Relaxed structures: amorphous Hf56Zr32Al12 oxynitride with 11% N

A learned potential made each cell by melting and quenching, and DFT then relaxed it at 0 K.

A cell of the glass, with its volume free (Al5Hf20N7O59Zr11), relaxed in r2SCAN+rVV10:
102
Lattice="10.8261 0 0 0 10.8261 0 0 0 10.8261" pbc="T T T"
O 3.676 3.828 0.037
Hf 10.09 8.35 0.012
Zr 2.333 7.428 0.089
O 1.214 1.801 0.222
O 1.241 5.459 0.196
O 6.921 6.476 0.302
O 6.095 8.942 0.306
O 7.744 1.168 0.474
O 5.119 1.224 0.555
Hf 8.306 3.113 0.888
Hf 5.428 5.26 0.876
O 8.681 9.483 0.892
O 3.603 6.139 1.017
O 9.12 7.04 1.221
O 0.64 7.731 1.24
Hf 4.591 10.031 1.247
O 6.332 3.569 1.369
Hf 2.507 4.346 1.654
Zr 10.509 5.635 1.662
Hf 7.341 7.913 1.73
O 3.261 8.555 1.723
Al 0.601 1.973 1.857
O 9.639 1.814 2.059
O 2.996 2.401 2.175
O 0.601 3.716 2.174
O 8.64 4.657 2.215
Zr 8.317 0.15 2.258
Hf 5.104 2.327 2.468
O 5.676 6.763 2.456
O 6.545 9.741 2.688
O 1.872 5.959 2.823
O 4.29 4.533 2.868
N 4.188 0.294 2.972
Zr 3.718 7.04 2.994
O 7.017 1.652 3.124
O 0.949 1.161 3.422
O 9.415 9.917 3.527
O 8.051 7.445 3.567
O 10.322 5.904 3.724
Hf 2.891 1.39 4.178
Zr 8.244 5.428 4.169
O 4.023 8.492 4.39
Zr 5.386 10.127 4.411
N 4.799 2.435 4.606
Hf 10.663 2.432 4.615
O 6.511 4.487 4.711
Hf 9.481 8.357 4.718
N 1.686 3.558 4.763
O 9.014 3.631 4.805
Hf 1.195 5.631 4.788
O 3.251 6.155 4.943
Hf 7.264 2.326 5.068
Hf 4.495 4.397 5.088
O 0.65 7.916 5.051
O 9.05 1.238 5.342
O 6.132 8.532 5.63
O 3.574 0.356 5.767
N 6.4 0.45 5.801
O 8.831 6.621 5.785
Hf 4.404 7.512 6.212
O 0.548 1.892 6.425
O 8.858 9.297 6.435
Al 1.649 3.337 6.741
O 3.512 3.371 6.735
Al 1.1 8.469 6.658
O 0.93 5.027 6.759
Hf 4.834 1.589 6.883
O 4.763 5.589 6.875
O 6.72 2.845 7.009
O 2.82 8.509 7.057
Zr 9.628 0.574 7.182
Zr 6.83 9.722 7.237
O 0.454 10.012 7.2
O 0.211 7.268 7.558
Hf 8.995 7.023 7.755
O 5.257 8.308 7.881
O 9.439 2.657 7.991
O 8.287 5.27 8.043
Al 7.937 3.597 8.121
N 5.339 0.025 8.336
O 7.938 0.362 8.306
O 2.441 0.546 8.562
Hf 3.887 4.439 8.626
N 1.668 3.533 8.711
O 7.67 8.202 8.716
Zr 3.727 9.693 8.662
Hf 0.806 5.606 8.774
Al 0.984 10.429 8.836
N 4.679 2.492 8.89
O 2.601 6.232 8.993
O 10.465 0.591 9.205
Hf 0.041 2.567 9.488
O 5.231 5.59 9.633
O 10.039 6.727 9.641
Zr 6.483 1.34 9.666
Hf 5.953 7.521 9.654
O 7.39 3.166 9.751
O 1.09 8.971 9.813
O 4.001 8.181 9.987
Zr 3.271 1.765 10.261
O 3.332 10.535 10.629
O 9.893 3.826 10.679

A cell of the glass, with its volume free (Al4Hf20N8O58Zr12), relaxed in r2SCAN+rVV10:
102
Lattice="10.8093 0 0 0 10.8093 0 0 0 10.8093" pbc="T T T"
O 1.612 10.803 0.191
Hf 5.969 6.661 0.322
Hf 8.032 9.651 0.325
O 3.904 0.7 0.4
Hf 9.351 5.911 0.429
O 9.22 7.927 0.374
O 6.587 0.304 0.669
O 6.436 8.532 0.742
Hf 6.823 3.675 0.792
O 4.14 7.374 0.903
O 9.889 10.314 0.988
Hf 9.786 2.63 1.139
O 5.174 4.883 1.145
Hf 2.105 1.703 1.244
O 1.578 8.265 1.616
O 8.654 4.254 1.705
O 7.335 6.494 1.918
Hf 5.131 0.653 2.026
O 6.287 2.385 2.193
N 0.732 3.035 2.185
Zr 10.343 8.495 2.182
N 10.206 6.277 2.413
O 3.598 2.05 2.54
O 8.205 9.329 2.458
O 4.583 9.551 2.536
O 9.063 1.711 2.742
N 2.662 5.775 2.688
Hf 3.197 7.941 2.815
Zr 6.54 8.431 2.861
O 1.39 0.555 3.137
Zr 4.44 4.974 3.064
Hf 0.804 4.957 3.197
O 5.023 6.896 3.476
Zr 8.473 5.53 3.635
O 6.854 4.335 3.77
O 6.045 0.685 3.987
Zr 7.338 2.336 3.965
Hf 10.653 1.883 4.09
O 10.194 8.71 4.123
Al 3.189 2.144 4.262
O 7.572 7.325 4.334
N 9.982 3.953 4.389
O 4.274 3.509 4.508
Al 2.002 10.421 4.598
N 2.41 8.558 4.656
O 5.765 9.062 4.776
O 1.653 2.761 4.996
O 1.163 5.713 5.125
O 8.866 1.515 5.19
N 3.427 0.636 5.286
Al 5.101 10.639 5.278
O 0.668 0.426 5.602
Zr 5.574 7.186 5.569
Zr 9.036 8.099 5.617
O 3.94 5.86 5.697
O 9.255 6.118 5.746
O 6.49 2.486 5.901
Zr 2.29 7.075 6.095
O 6.531 5.45 6.187
Hf 5.181 3.993 6.315
Zr 10.537 4.641 6.299
O 8.78 9.899 6.481
Zr 7.71 0.895 6.767
O 0.178 8.334 6.843
Hf 2.037 1.989 6.933
O 5.944 10.618 6.886
O 7.215 7.715 6.953
O 4.409 8.099 6.995
Hf 10.641 10.349 7.23
O 3.429 3.416 7.3
O 8.775 4.235 7.667
O 9.539 1.11 7.791
N 0.563 3.224 7.753
O 0.989 6.017 7.757
O 1.618 0.317 8.072
Zr 7.381 5.776 8.084
Hf 5.958 8.847 8.123
O 5.619 4.418 8.306
O 7.216 1.893 8.441
O 4.004 1.415 8.718
O 9.065 6.737 8.796
Hf 0.004 7.573 8.84
Hf 9.186 2.706 8.923
O 6.041 7.1 9.177
O 10.391 9.604 9.167
O 7.361 10.052 9.206
Hf 4.07 3.507 9.297
O 2.151 8.51 9.347
Hf 1.12 4.512 9.358
O 4.79 9.817 9.428
Hf 2.966 10.554 9.529
Hf 5.896 0.837 9.615
O 3.055 5.346 9.647
O 10.533 1.645 10.292
O 10.11 4.12 10.283
O 7.448 5.273 10.325
O 5.497 2.704 10.417
O 2.287 3.012 10.396
N 0.548 6.316 10.433
Al 10.805 10.753 10.413
O 8.129 2.434 10.688
Zr 2.444 7.075 10.695

A cell of the glass, with its volume free (Al4Hf19N6O57Zr11), relaxed in r2SCAN+rVV10:
97
Lattice="10.6018 0 0 0 10.6018 0 0 0 10.6018" pbc="T T T"
Zr 7.666 0.38 0.208
O 2.146 6.112 0.328
Al 7.258 8.011 0.433
Hf 2.739 1.818 0.477
Al 4.924 9.593 0.499
O 7.865 4.037 0.815
Hf 4.101 6.653 0.778
Zr 9.816 2.874 0.921
O 3.405 8.649 0.868
O 8.441 9.239 0.939
O 10.314 4.911 1.115
N 0.493 7.882 1.172
O 5.668 7.948 1.163
O 5.87 0.248 1.428
O 5.368 5.078 1.439
O 8.133 6.696 1.483
Hf 1.772 9.454 1.72
O 8.402 1.507 1.99
O 0.49 1.864 2.137
Hf 1.092 5.953 2.139
O 3.018 0.542 2.238
N 3.418 3.022 2.318
Hf 7.248 5.02 2.479
Hf 9.444 8.172 2.483
Zr 4.917 1.508 2.669
O 3.332 6.176 2.74
O 5.993 3.211 3.143
O 0.301 9.839 3.138
Zr 9.417 0.682 3.537
O 1.061 4.427 3.535
O 10.198 6.567 3.502
Zr 1.858 2.391 3.568
O 2.208 8.359 3.597
O 8.505 9.489 3.624
Hf 4.334 4.549 3.653
O 6.089 5.973 3.873
N 8.253 4.189 4.045
Al 3.64 7.393 4.096
O 4.789 8.68 4.287
O 5.265 1.133 4.591
O 10.502 2.431 4.709
O 3.103 3.391 4.92
Hf 10.07 4.613 4.863
O 1.938 0.811 4.998
O 8.086 1.114 4.986
Zr 6.867 2.66 5.083
Hf 1.236 9.423 5.082
O 5.463 4.148 5.52
N 3.592 6.108 5.467
Hf 7.074 5.619 5.679
Zr 4.765 10.042 5.68
O 10.196 10.413 5.761
O 9.082 6.091 6.01
O 2.894 9.208 6.212
O 0.956 7.703 6.314
Hf 0.763 1.826 6.496
O 7.82 3.852 6.51
O 6.49 9.72 6.566
Zr 3.651 4.195 6.704
Hf 8.326 10.588 6.722
O 0.105 3.934 6.792
O 8.489 8.534 7.046
O 6.292 6.658 7.08
Zr 3.031 7.247 7.111
O 6.846 1.604 7.199
O 4.114 0.662 7.295
Hf 9.981 7.315 7.431
O 2.227 2.855 7.537
O 9.652 1.538 7.626
O 1.329 0.293 7.844
O 4.569 8.56 7.845
O 2.526 5.418 7.94
O 5.023 3.574 8.107
Hf 6.641 8.305 8.084
Hf 8.145 2.925 8.23
Zr 3.011 9.943 8.547
Hf 5.146 1.648 8.671
Hf 0.982 4.229 8.667
O 8.334 10.358 8.808
O 7.433 4.708 8.986
N 10.553 6.07 9.033
O 2.316 8.029 8.958
O 10.471 8.632 9.028
Hf 10.435 10.586 9.163
O 9.656 3.655 9.469
O 7.801 7.233 9.532
O 6.889 2.09 9.735
O 4.842 6.006 9.668
O 6.313 9.396 9.923
N 4.027 0.344 9.989
Al 0.994 7.37 9.989
Zr 5.746 4.311 10.093
Hf 8.883 5.559 10.192
O 1.325 2.964 10.287
O 9.521 1.225 10.425
O 4.358 2.814 10.368
O 1.403 10.585 10.593

A cell of the glass, with its volume free (Al4Hf21N8O60Zr12), relaxed in r2SCAN+rVV10:
105
Lattice="10.9287 0 0 0 10.9287 0 0 0 10.9287" pbc="T T T"
Hf 2.539 6.272 0.022
O 6.009 5.459 0.155
O 8.878 3.95 0.264
O 0.905 5.05 0.362
O 5.382 2.985 0.587
O 3.612 8.06 0.731
O 0.491 10.877 0.735
Zr 10.389 6.592 0.893
Zr 1.554 9.028 0.912
Hf 9.269 10.336 0.896
O 8.895 1.468 1.041
O 8.278 6.527 1.146
N 2.928 1.728 1.329
O 5.191 0.243 1.519
N 10.356 8.643 1.559
O 3.713 5.731 1.785
O 1.472 7.025 1.772
O 5.758 8.592 1.936
O 0.385 2.73 1.958
Hf 5.31 4.468 2.005
Hf 9.4 3.221 2.14
Al 4.57 7.303 2.321
Hf 1.272 0.935 2.391
O 9.884 5.2 2.527
O 8.182 10.274 2.565
O 2.027 9.879 2.684
O 7.199 3.966 2.903
O 5.934 6.218 2.901
Hf 4.222 1.37 3.043
Hf 6.335 10.181 3.025
O 10.512 0.111 3.158
Hf 7.969 6.095 3.226
Al 2.046 6.663 3.365
O 4.283 3.364 3.467
Hf 10.489 8.913 3.625
O 3.465 7.674 3.696
O 6.199 1.346 3.802
O 8.771 2.165 3.84
O 8.834 7.736 3.93
O 2.419 1.441 4.048
O 1.95 5.182 4.2
O 0.597 7.269 4.241
O 4.41 10.446 4.228
Al 7.165 2.772 4.275
Al 9.437 0.658 4.419
Hf 2.427 3.361 4.737
O 8.87 5.084 4.795
O 6.717 9.432 4.827
Hf 3.024 9.21 5.039
O 1.088 9.653 5.118
O 9.388 9.908 5.115
O 0.454 3.463 5.272
Zr 10.843 5.495 5.285
N 6.904 6.649 5.821
O 10.244 1.164 5.867
O 7.128 3.371 5.989
Zr 8.148 8.323 5.997
Zr 5.642 10.411 6.265
O 3.86 7.855 6.503
O 5.156 1.436 6.608
N 2.927 3.197 6.628
O 9.665 6.934 6.626
Hf 10.923 10.3 6.644
Hf 8.043 5.148 6.692
O 1.161 5.949 6.893
N 3.532 10.307 6.914
O 7.442 0.379 6.96
O 9.903 4.511 7.091
Hf 10.842 2.688 7.153
Hf 5.601 7.051 7.36
N 6.605 8.946 7.514
Zr 3.268 1.432 7.631
O 9.393 9.291 7.631
N 1.079 0.842 7.659
Zr 6.77 2.123 7.695
O 1.077 8.82 7.754
Zr 2.602 4.868 7.929
O 4.709 5.184 7.865
O 9.103 2.188 8.04
Zr 0.18 7.101 8.317
Hf 3.122 8.856 8.387
O 7.187 6.12 8.461
O 1.118 3.723 8.653
Hf 7.909 10.162 8.693
O 4.9 2.321 8.929
O 2.417 6.808 8.861
O 7.315 3.695 9.144
O 4.79 7.844 9.244
O 7.207 1.031 9.493
Hf 0.801 0.394 9.618
Zr 5.2 4.263 9.63
O 2.6 1.551 9.696
O 9.679 6.407 9.767
O 4.653 10.459 9.791
O 9.653 10.829 9.778
Hf 8.806 2.218 10.043
O 2.13 9.791 9.961
N 3.215 4.477 10.094
O 10.888 2.169 10.194
Hf 7.925 5.535 10.283
O 0.823 7.558 10.43
O 7.505 9.424 10.628
Hf 4.4 1.321 10.826
Zr 1.585 3.229 10.808
Zr 5.449 8.978 10.791

A cell of the glass, with its volume free (Al5Hf20N7O59Zr11), relaxed in r2SCAN+rVV10:
102
Lattice="10.7817 0 0 0 10.7817 0 0 0 10.7817" pbc="T T T"
O 3.446 8.448 0.033
O 4.193 1.465 0.174
N 6.862 3.182 0.158
O 9.113 5.436 0.25
O 9.829 10.504 0.285
Zr 3.016 10.499 0.506
N 10.372 3.123 0.637
Hf 5.29 7.951 0.672
O 1.489 1.078 0.903
Hf 6.102 1.267 0.959
O 5.218 10.002 1.141
Hf 8.33 3.91 1.368
Zr 5.07 4.619 1.417
O 8.297 7.902 1.364
Hf 2.127 7.419 1.606
O 1.141 5.569 1.89
N 4.057 6.475 1.874
Hf 9.586 9.409 1.953
O 0.314 8.252 2.13
O 3.168 3.612 2.241
O 6.92 5.246 2.166
O 7.356 0.311 2.329
Zr 0.171 1.982 2.316
O 2.65 9.5 2.25
O 5.652 2.769 2.358
O 6.031 7.859 2.604
O 8.875 2.535 2.721
O 10.115 0.264 3.117
Hf 7.915 6.838 3.073
O 4.67 0.508 3.34
O 9.263 5.395 3.258
Hf 6.108 9.792 3.34
Zr 2.134 4.88 3.526
O 2.259 1.287 3.67
Hf 4.166 2.458 3.651
O 8.248 8.901 3.739
N 0.579 3.337 3.795
O 4.438 4.744 4.048
Hf 4.677 6.828 3.989
O 2.465 6.929 3.986
Zr 8.409 0.982 4.096
Hf 3.007 10.186 4.165
O 4.529 8.847 4.448
O 6.743 6.534 4.651
Hf 9.81 4.302 4.816
Al 1.501 2.252 4.957
N 6.786 10.634 5.109
O 8.753 2.598 5.248
O 2.782 3.42 5.226
O 1.604 9.431 5.344
O 5.383 2.582 5.365
O 0.715 5.512 5.441
O 9.327 0.09 5.776
O 9.7 7.833 5.792
Zr 0.877 7.625 5.861
O 3.572 0.436 6.013
Zr 8.244 9.227 6.05
O 4.727 6.215 6.08
O 0.849 1.244 6.158
Hf 4.518 4.215 6.249
O 8.593 5.162 6.253
Hf 5.569 0.842 6.509
O 10.656 3.508 6.731
Hf 6.847 6.154 6.666
O 6.53 8.117 6.88
Hf 9.527 1.748 7.038
Zr 1.823 10.677 7.3
O 7.436 1.391 7.398
Hf 1.295 4.732 7.435
O 1.91 6.649 7.406
O 3.161 4.057 7.714
Al 4.966 8.517 7.68
O 0.732 8.865 7.73
O 3.305 9.124 7.668
N 5.981 4.595 7.851
Al 9.125 4.919 7.937
O 5.618 10.154 7.993
O 4.999 2.123 8.15
O 8.484 9.589 8.178
O 8.033 6.255 8.412
N 10.589 0.741 8.47
O 8.791 3.279 8.479
O 10.64 5.384 8.679
O 4.466 7.147 8.767
Hf 6.891 2.736 8.883
O 2.392 1.115 8.954
Hf 2.326 7.921 9.01
Al 7.017 10.09 9.058
Al 5.188 5.58 9.241
Hf 10.255 9.615 9.288
Zr 3.519 2.728 9.356
O 1.48 3.592 9.533
O 6.971 0.798 9.967
Zr 0.51 1.794 10.031
O 9.96 7.792 9.975
O 6.733 8.627 10.029
O 1.536 9.631 9.972
Hf 8.174 7.093 10.232
O 4.252 4.447 10.273
O 1.739 6.599 10.469
O 6.131 6.183 10.659
Zr 0.34 5.044 10.768

A cell of the glass, with its volume free (Al4Hf21N8O60Zr12), relaxed in r2SCAN+rVV10:
105
Lattice="10.9893 0 0 0 10.9893 0 0 0 10.9893" pbc="T T T"
O 1.779 6.712 0.048
O 3.748 8.119 0.021
Al 2.065 8.623 0.055
O 7.399 7.157 0.257
O 5.192 4.915 0.353
Hf 5.666 8.637 0.412
N 5.1 2.135 0.516
N 10.825 3.091 0.648
O 7.512 3.828 0.624
O 4.769 10.491 0.58
O 2.837 4.557 0.779
Zr 0.804 5.073 0.933
Hf 9.401 7.419 0.86
Hf 8.886 2.455 1.089
Hf 0.837 10.864 1.225
O 7.791 0.623 1.322
O 9.212 9.364 1.443
O 1.165 9.008 1.528
Hf 6.737 5.574 1.567
Zr 4.208 3.443 1.848
O 5.324 7.103 1.813
Zr 5.814 0.506 1.963
O 2.003 1.452 1.95
O 10.837 6.592 2.001
O 10.259 0.816 2.344
O 8.468 6.133 2.348
N 6.51 9.474 2.359
Zr 0.528 2.462 2.819
O 5.767 4.37 2.88
N 0.918 4.454 2.904
O 9.324 3.359 2.965
O 4.602 1.615 3.138
Hf 8.438 10.185 3.191
Al 5.511 8.165 3.278
Hf 10.041 5.476 3.565
O 7.706 0.948 3.906
O 3.521 3.862 3.907
O 4.061 8.914 3.872
O 6.082 6.798 4.303
O 0.697 6.333 4.632
O 9.933 9.64 4.615
O 1.394 2.591 4.746
Zr 3.471 1.821 4.83
Zr 8.607 2.585 4.767
O 9.207 6.918 4.835
Hf 1.848 4.703 4.86
Hf 5.341 4.721 4.883
O 7.528 9.204 4.94
O 2.022 0.275 5.001
O 10.191 4.183 5.213
N 7.303 3.991 5.317
Zr 3.239 9.646 5.451
Hf 10.931 8.003 5.568
Hf 7.472 7.296 5.712
O 4.516 0.338 5.805
O 3.539 5.568 5.815
O 4.9 2.972 5.953
O 1.803 8.405 5.951
N 9.591 1.244 6.22
Hf 8.659 10.248 6.405
Hf 0.843 1.372 6.493
O 5.974 5.855 6.653
O 1.295 4.177 6.835
Al 10.589 4.742 6.833
O 4.526 8.579 6.797
O 2.734 2.084 7.003
O 6.875 0.126 7.165
O 10.937 6.437 7.239
O 10.153 9.015 7.154
Hf 5.363 1.512 7.329
O 8.392 6.323 7.346
Hf 7.464 4.503 7.363
O 7.476 8.583 7.41
Zr 4.26 6.675 7.452
O 1.328 10.763 7.501
O 9.378 3.858 7.751
Hf 8.917 1.852 8.216
N 6.948 2.677 8.223
Zr 5.778 9.472 8.17
Zr 2.744 3.583 8.369
O 0.011 1.933 8.502
O 9.069 10.768 8.531
O 2.666 6.44 8.661
Hf 0.048 10.009 8.731
O 4.539 10.977 8.664
O 4.387 4.811 8.921
O 4.484 2.419 8.959
Zr 0.625 6.546 9.116
Zr 7.656 7.18 9.109
N 5.501 7.563 9.171
O 7.071 5.203 9.293
O 1.077 4.43 9.49
O 1.073 8.497 9.5
O 2.229 2.215 9.917
Al 0.544 2.745 9.992
Hf 5.973 3.541 9.963
O 9.253 8.476 9.952
O 6.848 9.718 10.034
O 8.703 1.609 10.239
Hf 3.763 0.878 10.314
Hf 3.698 6.114 10.528
O 10.199 6.067 10.516
O 10.662 10.854 10.585
O 2.272 10.509 10.727
Hf 8.624 10.477 10.658
